Relaxed structures from a DFT study of an ordered monolayer of the phosphonic acid C8H19O3P (R-PO(OH)2 → RPO3* + H2, R = octyl) on bare Au(111)

They can include metastable forms, forms that only their symmetry keeps from distorting, and reference structures, such as a clean host or a free molecule. Many lattices were held, and may come from another functional. Learned potentials proposed many of the starting structures, and made any amorphous part.

A slab (12 Au, 8 C, 17 H, 3 O and 1 P atoms), relaxed in rev-vdW-DF2 with the first 6 atoms held:
41
Lattice="0 5.0219 0 -4.3491 -2.5109 0 0 0 42" pbc="T T F"
Au -1.45 -0.837 1
Au -2.899 1.674 1
Au 0 1.674 1
Au -2.899 -1.674 3.367
Au -1.45 0.837 3.367
Au 0 3.348 3.367
Au -2.9 -0.004 5.761
Au -4.335 2.516 5.761
Au -1.435 2.499 5.755
Au -2.897 1.634 8.102
Au -1.413 4.203 8.063
Au -4.284 -0.873 8.158
O -2.748 1.785 10.227
O -1.463 4.019 10.171
O -0.17 1.791 10.303
P -1.471 2.548 10.676
C -1.581 2.691 12.476
H -0.396 4.499 12.474
H -2.585 3.116 12.648
H -1.573 1.672 12.901
H -3.873 0.567 13.059
C -0.504 3.59 13.094
H -1.861 -0.561 14.527
C -0.865 3.974 14.531
H -4.069 -1.724 14.559
H -0.981 3.061 15.148
H -3.217 1.911 15.246
C -4.209 2.402 15.195
H -1.277 0.825 16.535
H -3.485 -0.349 16.637
C -0.288 0.33 16.596
H -0.439 4.457 17.23
C -3.644 -1.24 17.275
H -2.657 3.284 17.345
H -0.72 2.219 18.596
C -4.083 -0.79 18.67
H -2.919 1.053 18.727
H -4.24 -1.68 19.306
C -3.08 0.148 19.336
H -2.1 -0.343 19.457
H -3.419 0.472 20.333

A slab (12 Au, 8 C, 17 H, 3 O and 1 P atoms), relaxed in rev-vdW-DF2 with the first 6 atoms held:
41
Lattice="0 5.0219 0 -4.3491 -2.5109 0 0 0 42" pbc="T T F"
Au -1.45 -0.837 1
Au -2.899 1.674 1
Au 0 1.674 1
Au -2.899 -1.674 3.367
Au -1.45 0.837 3.367
Au 0 3.348 3.367
Au -2.892 0.017 5.762
Au -4.348 2.501 5.757
Au -1.451 2.509 5.757
Au -0.031 1.683 8.059
Au -1.401 4.195 8.099
Au -2.89 1.616 8.158
O -4.184 -0.885 10.161
O -1.604 -0.89 10.223
O -2.902 1.904 10.299
P -2.906 -1.612 10.669
H -0.794 0.962 12.448
C -2.985 -1.433 12.468
H -2.848 -0.349 12.629
H -2.112 3.074 12.904
C -4.309 -1.902 13.081
H -0.009 4.526 13.064
H -2.289 1.068 14.51
C -0.126 1.137 14.508
H -0.042 2.241 14.49
H -3.637 -1.727 15.14
H -1.524 -0.351 15.237
C -1.452 0.752 15.163
C -1.632 1.371 16.549
H -1.564 2.474 16.466
H -3.795 1.3 16.573
C -2.951 1 17.225
H -0.787 1.069 17.198
H -3.021 -0.102 17.316
H -3.079 2.736 18.507
C -3.127 1.635 18.605
H -0.956 4.036 18.672
H -2.273 1.351 19.248
C -0.086 3.746 19.284
H -0.138 2.655 19.431
H -0.196 4.223 20.272

A slab (12 Au, 8 C, 17 H, 3 O and 1 P atoms), relaxed in rev-vdW-DF2 with the first 6 atoms held:
41
Lattice="0 5.0219 0 -4.3491 -2.5109 0 0 0 42" pbc="T T F"
Au -1.45 -0.837 1
Au -2.899 1.674 1
Au 0 1.674 1
Au -2.899 -1.674 3.367
Au -1.45 0.837 3.367
Au 0 3.348 3.367
Au -2.894 0.007 5.762
Au -0.009 0.005 5.76
Au -1.453 2.529 5.753
Au -4.325 -0.821 8.081
Au -1.457 -0.769 8.149
Au -2.937 1.689 8.087
O -2.745 1.775 10.206
O -0.168 1.754 10.194
O -1.441 3.994 10.292
P -1.451 2.491 10.679
H -2.431 0.451 12.43
C -1.405 2.358 12.494
H -0.371 2.056 12.728
H -1.555 3.367 12.913
H -3.423 1.781 13.027
C -2.406 1.35 13.071
H -3.179 -0.876 14.516
H -1.037 0.496 14.504
C -2.041 0.965 14.507
H -1.942 1.876 15.13
C -3.036 0.011 15.164
H -4.029 0.499 15.23
H -1.611 4.075 16.478
C -2.598 -0.449 16.555
H -3.755 2.744 16.581
C -3.589 -1.396 17.23
H -2.437 0.436 17.2
H -0.225 1.614 17.314
H -2.157 2.655 18.526
C -3.138 3.158 18.615
H -4.31 1.32 18.667
H -2.968 -0.982 19.259
C -4.139 2.218 19.283
H -0.766 0.201 19.42
H -3.789 1.885 20.272

A slab (28 Au, 16 C, 34 H, 6 O and 2 P atoms), relaxed in rev-vdW-DF2 with the first 14 atoms held:
86
Lattice="-2.8994 10.0437 0 -4.3491 -2.5109 0 0 0 42" pbc="T T F"
Au -4.349 -0.837 1
Au -1.45 -0.837 1
Au -2.899 1.674 1
Au -4.349 4.185 1
Au -1.45 4.185 1
Au -5.799 6.696 1
Au -2.899 6.696 1
Au -2.899 -1.674 3.367
Au -4.349 0.837 3.367
Au -1.45 0.837 3.367
Au -5.799 3.348 3.367
Au -2.899 3.348 3.367
Au -4.349 5.859 3.367
Au -2.899 8.37 3.367
Au -1.457 2.477 5.745
Au -2.911 5.017 5.713
Au -2.915 -0.012 5.788
Au -4.346 2.501 5.752
Au -5.8 5.03 5.755
Au -4.373 7.55 5.775
Au -2.9 10.025 5.806
Au -2.877 6.659 8.021
Au -4.385 -0.8 8.128
Au -2.975 1.685 8.138
Au -4.371 4.118 8.09
Au -1.502 4.152 8.103
Au -5.889 6.708 8.182
Au -4.391 9.13 8.155
O -2.974 6.525 10.12
O -4.242 4.286 10.225
O -4.619 -0.841 10.255
O -1.484 -0.613 10.269
O -2.838 1.599 10.284
O -5.553 6.519 10.306
P -1.529 0.875 10.713
P -4.238 5.784 10.656
H -1.842 5.591 12.097
C -3.971 5.802 12.443
H -3.665 -1.784 12.524
C -1.472 0.881 12.526
H -2.64 4.099 12.602
H -4.014 6.865 12.738
H -1.571 1.938 12.83
C -2.605 5.188 12.787
H -3.033 9.241 12.815
H -2.367 0.343 12.888
H -4.807 5.278 12.936
C -0.168 0.275 13.063
H -4.41 2.853 13.818
C -2.183 5.475 14.226
H -5.109 1.34 14.397
H -2.204 6.571 14.399
C -5.133 2.437 14.547
H -5.09 7.958 14.464
C -4.344 -2.024 14.57
H -4.427 -0.943 14.797
H -2.916 5.046 14.936
H -5.827 6.413 14.899
H -0.82 -0.004 15.123
C -5.895 7.504 15.076
H -2.553 2.692 15.603
C -4.686 2.767 15.969
H -3.245 1.161 16.146
H -4.719 3.866 16.115
C -3.287 2.256 16.309
H -3.459 7.731 16.341
C -5.611 7.792 16.55
H -2.775 -1.16 16.73
H -5.415 2.349 16.689
H -4.178 6.193 16.823
C -4.237 7.286 16.992
H -6.397 7.335 17.181
H -5.058 -0.001 17.405
C -2.864 2.572 17.744
H -2.914 3.666 17.901
H -1.398 0.971 17.958
C -1.461 2.066 18.077
H -6.08 4.989 18.217
H -3.598 2.131 18.443
C -3.9 7.587 18.452
H -3.952 8.679 18.621
H -2.463 5.972 18.748
C -2.52 7.068 18.855
H -1.174 2.307 19.112
H -4.672 7.141 19.106
H -2.279 7.315 19.901

A slab (28 Au, 16 C, 34 H, 6 O and 2 P atoms), relaxed in rev-vdW-DF2 with the first 14 atoms held:
86
Lattice="-7.2484 2.5109 0 -5.7987 -5.0219 0 0 0 42" pbc="T T F"
Au -8.698 -3.348 1
Au -5.799 -3.348 1
Au -10.148 -0.837 1
Au -7.248 -0.837 1
Au -4.349 -0.837 1
Au -1.45 -0.837 1
Au -5.799 1.674 1
Au -7.248 -4.185 3.367
Au -11.598 -1.674 3.367
Au -8.698 -1.674 3.367
Au -5.799 -1.674 3.367
Au -2.899 -1.674 3.367
Au -7.248 0.837 3.367
Au -4.349 0.837 3.367
Au -10.139 -2.556 5.743
Au -4.382 -2.534 5.75
Au -8.695 -0.016 5.723
Au -7.247 -2.568 5.771
Au -5.793 -0.016 5.766
Au -2.896 -0.04 5.775
Au -7.24 2.475 5.803
Au -10.124 -0.867 7.987
Au -8.723 -3.36 8.128
Au -7.264 -0.895 8.133
Au -4.404 -0.923 8.114
Au -1.415 -0.915 8.142
Au -5.873 -3.376 8.187
Au -5.817 1.556 8.165
O -10.214 -0.998 10.064
O -4.254 -0.701 10.233
O -8.601 -3.581 10.266
O -5.532 -3.399 10.323
O -1.676 -0.875 10.278
O -5.794 1.852 10.299
P -11.484 -1.666 10.673
P -2.923 -0.049 10.701
H -9.327 -0.416 12.249
H -9.083 -2.145 12.283
C -11.162 -1.545 12.462
C -2.987 -0.069 12.516
H -7.096 -3.768 12.796
H -4.52 -3.215 12.841
C -9.669 -1.336 12.753
H -3.33 -1.077 12.807
H -0.891 -0.463 12.803
H -3.779 0.642 12.81
H -11.546 -2.468 12.928
C -1.64 0.267 13.159
H -7.254 -1.732 13.966
H -7.604 -0.006 13.958
C -9.344 -1.253 14.244
C -7.86 -0.954 14.47
H -9.96 -0.464 14.724
C -1.685 0.256 14.691
H -9.621 -2.199 14.752
H -5.742 -3.512 14.923
H -6.842 2.293 14.915
H -2.056 -0.726 15.044
H -8.213 -4.016 15.05
C -6.108 -4.487 15.298
H -5.36 -1.323 15.612
H -5.725 0.405 15.626
C -7.452 -0.864 15.939
C -5.967 -0.552 16.13
H -7.697 -1.816 16.45
H -8.059 -0.088 16.445
C -6.036 -4.484 16.825
H -4.287 -3.217 16.906
H -11.173 -2.431 16.89
H -6.736 -3.731 17.235
H -0.575 -0.439 17.22
C -11.866 -1.68 17.317
H -3.424 -0.92 17.278
H -3.8 0.815 17.306
C -5.538 -0.474 17.596
C -4.052 -0.155 17.766
H -5.773 -1.433 18.094
H -6.146 0.292 18.112
C -11.704 -1.659 18.837
H -3.761 -0.109 18.828
H -9.567 -2.102 18.867
H -9.947 -0.365 18.883
H -5.144 -3.42 19.269
H -12.016 -2.635 19.253
C -10.268 -1.349 19.264
H -10.161 -1.335 20.36

A slab (28 Au, 16 C, 34 H, 6 O and 2 P atoms), relaxed in rev-vdW-DF2 with the first 14 atoms held:
86
Lattice="-2.8994 10.0437 0 -4.3491 -2.5109 0 0 0 42" pbc="T T F"
Au -4.349 -0.837 1
Au -1.45 -0.837 1
Au -2.899 1.674 1
Au -4.349 4.185 1
Au -1.45 4.185 1
Au -5.799 6.696 1
Au -2.899 6.696 1
Au -2.899 -1.674 3.367
Au -4.349 0.837 3.367
Au -1.45 0.837 3.367
Au -5.799 3.348 3.367
Au -2.899 3.348 3.367
Au -4.349 5.859 3.367
Au -2.899 8.37 3.367
Au -2.897 0.008 5.744
Au -2.907 10.035 5.728
Au -4.358 2.504 5.778
Au -1.469 2.519 5.755
Au -5.798 4.992 5.774
Au -2.908 5.02 5.802
Au -4.344 7.521 5.75
Au -5.869 6.694 8.034
Au -4.348 -0.842 8.121
Au -1.47 -0.806 8.089
Au -2.879 1.625 8.129
Au -1.47 4.109 8.138
Au -4.383 4.194 8.149
Au -2.893 6.638 8.159
O -5.736 6.833 10.132
O -4.459 9.066 10.232
O -2.994 1.714 10.28
O -4.342 3.928 10.271
O -1.213 4.157 10.263
O -3.153 6.831 10.294
P -4.3 2.44 10.716
P -4.464 7.568 10.659
H -6.843 7.721 12.152
C -4.706 7.531 12.45
C -4.349 2.428 12.53
H -2.156 5.101 12.539
H -3.152 -0.823 12.643
H -4.65 6.465 12.73
H -4.248 1.368 12.825
C -6.069 8.13 12.826
H -3.451 2.962 12.888
H -5.679 4.111 12.86
H -3.865 8.054 12.936
C -5.649 3.028 13.083
H -1.337 0.404 13.912
C -6.456 7.836 14.274
H -6.423 6.74 14.442
H -0.634 1.918 14.484
H -3.621 5.368 14.512
C -0.601 0.82 14.628
C -5.814 2.784 14.587
H -1.387 4.207 14.787
H -2.871 6.901 14.965
H -5.708 8.268 14.967
H -4.982 3.256 15.145
C -2.805 5.806 15.12
H -3.158 0.561 15.726
C -1.02 0.481 16.058
H -3.88 9.426 16.197
H -2.458 2.085 16.278
C -2.414 0.987 16.426
H -5.223 5.565 16.421
C -3.068 5.49 16.594
H -0.277 0.897 16.766
H -3.007 4.396 16.752
H -4.489 7.091 16.921
C -4.432 5.994 17.068
H -2.269 5.932 17.221
H -4.98 0.721 17.554
C -2.818 0.655 17.864
H -2.766 -0.442 18.009
H -4.279 2.255 18.113
C -4.218 1.159 18.22
H -2.574 8.274 18.327
C -4.75 5.666 18.528
H -2.075 1.088 18.56
H -4.702 4.57 18.673
H -6.181 7.281 18.877
C -6.124 6.182 18.962
H -3.965 6.094 19.179
H -4.492 0.908 19.258
H -6.35 5.915 20.007

A slab (16 Au, 8 C, 17 H, 3 O and 1 P atoms), relaxed in rev-vdW-DF2 with the first 8 atoms held:
45
Lattice="-2.8994 5.0219 0 -4.3491 -2.5109 0 0 0 42" pbc="T T F"
Au -4.349 -0.837 1
Au -1.45 -0.837 1
Au -5.799 1.674 1
Au -2.899 1.674 1
Au -2.899 -1.674 3.367
Au -4.349 0.837 3.367
Au -1.45 0.837 3.367
Au -2.899 3.348 3.367
Au -2.866 0.006 5.739
Au -5.754 0.03 5.775
Au -7.222 2.514 5.765
Au -4.333 2.521 5.762
Au -4.297 -0.783 8.094
Au -2.838 1.69 8.109
Au -4.22 4.231 8.077
Au -5.702 1.656 8.187
O -4.114 -0.849 10.224
O -4.432 4.132 10.181
O -5.722 1.918 10.362
P -2.827 -1.59 10.698
H -1.912 0.641 12.061
C -2.758 -1.307 12.488
H -3.617 0.685 12.512
C -2.652 0.206 12.756
H -4.766 3.178 12.857
H -3.649 -1.761 12.955
H -5.668 -0.09 13.622
C -2.233 0.543 14.187
H -2.986 2.575 14.179
H -1.284 0.019 14.42
C -2.033 2.048 14.383
H -2.977 0.163 14.912
H -4.947 1.78 15.213
H -6.622 1.952 15.745
C -1.539 2.426 15.78
H -4.938 -0.616 15.985
C -5.676 1.418 15.964
H -2.258 2.059 16.538
H -4.267 3.693 16.799
H -3.035 -1.17 17.395
C -5.195 1.799 17.365
C -4.988 3.304 17.537
H -4.251 1.264 17.58
H -5.927 1.435 18.11
H -4.606 3.551 18.541

A slab (16 Au, 8 C, 17 H, 3 O and 1 P atoms), relaxed in rev-vdW-DF2 with the first 8 atoms held:
45
Lattice="5.7987 0 0 2.8994 5.0219 0 0 0 42" pbc="T T F"
Au 2.899 1.674 1
Au 5.799 1.674 1
Au 4.349 4.185 1
Au 7.248 4.185 1
Au 1.45 0.837 3.367
Au 4.349 0.837 3.367
Au 2.899 3.348 3.367
Au 5.799 3.348 3.367
Au 2.901 0.007 5.747
Au 4.371 2.5 5.734
Au 7.249 2.515 5.787
Au 8.687 5.005 5.754
Au 5.841 1.641 8.121
Au 2.905 1.667 8.085
Au 4.36 4.156 8.103
Au 7.241 4.141 8.174
O 3.292 1.9 10.177
O 5.802 1.287 10.258
O 6.918 4.443 10.319
P 4.362 0.888 10.704
H 4.349 3.224 12.129
C 4.279 1.079 12.499
H 3.234 0.845 12.765
C 4.647 2.515 12.922
H 4.923 0.32 12.973
H 5.746 2.602 13.008
H 1.26 0.019 13.819
H 2.864 2.859 14.08
C 3.961 2.927 14.224
C 4.322 4.345 14.667
H 5.405 4.397 14.896
H 4.206 2.21 15.032
H 6.651 1.923 15.492
H 8.236 4.793 15.627
C 3.517 4.826 15.875
C 0.989 1.215 16.333
H 2.068 1.247 16.583
H 3.655 4.118 16.715
H 6.225 3.836 17.171
H 4.9 1.668 17.288
C 5.978 1.698 17.538
C 6.365 3.107 17.987
H 7.426 3.15 18.285
H 6.114 0.988 18.375
H 5.761 3.443 18.845

A slab (16 Au, 8 C, 17 H, 3 O and 1 P atoms), relaxed in rev-vdW-DF2 with the first 8 atoms held:
45
Lattice="-2.8994 5.0219 0 -4.3491 -2.5109 0 0 0 42" pbc="T T F"
Au -4.349 -0.837 1
Au -1.45 -0.837 1
Au -5.799 1.674 1
Au -2.899 1.674 1
Au -2.899 -1.674 3.367
Au -4.349 0.837 3.367
Au -1.45 0.837 3.367
Au -2.899 3.348 3.367
Au -2.872 0.006 5.749
Au -5.759 0.03 5.761
Au -7.226 2.514 5.761
Au -4.338 2.517 5.769
Au -4.268 -0.769 8.093
Au -2.809 1.708 8.122
Au -4.296 4.19 8.074
Au -5.686 1.674 8.183
O -4.367 -0.99 10.221
O -4.161 4.28 10.19
O -5.946 1.794 10.355
P -4.357 -2.474 10.699
H -2.389 0.34 12.1
C -0.272 0.114 12.491
H -1.573 1.85 12.509
C -1.631 0.778 12.774
H -3.149 4.094 12.856
H -3.777 -1.855 12.953
H -4.198 0.713 13.68
C -2.107 0.608 14.217
H -3.512 2.256 14.188
C -3.514 1.173 14.421
H -2.108 -0.469 14.476
H -1.4 1.089 14.92
H -6.157 1.034 15.28
C -4.065 0.961 15.83
H -5.489 2.593 15.773
C -5.48 1.512 16.015
H -4.063 -0.122 16.063
H -3.387 1.43 16.569
H -3.793 3.932 16.869
H -4.562 -2.063 17.44
C -6.035 1.307 17.426
C -3.097 4.379 17.598
H -1.683 2.737 17.662
H -5.353 1.78 18.156
H -3.495 4.182 18.606
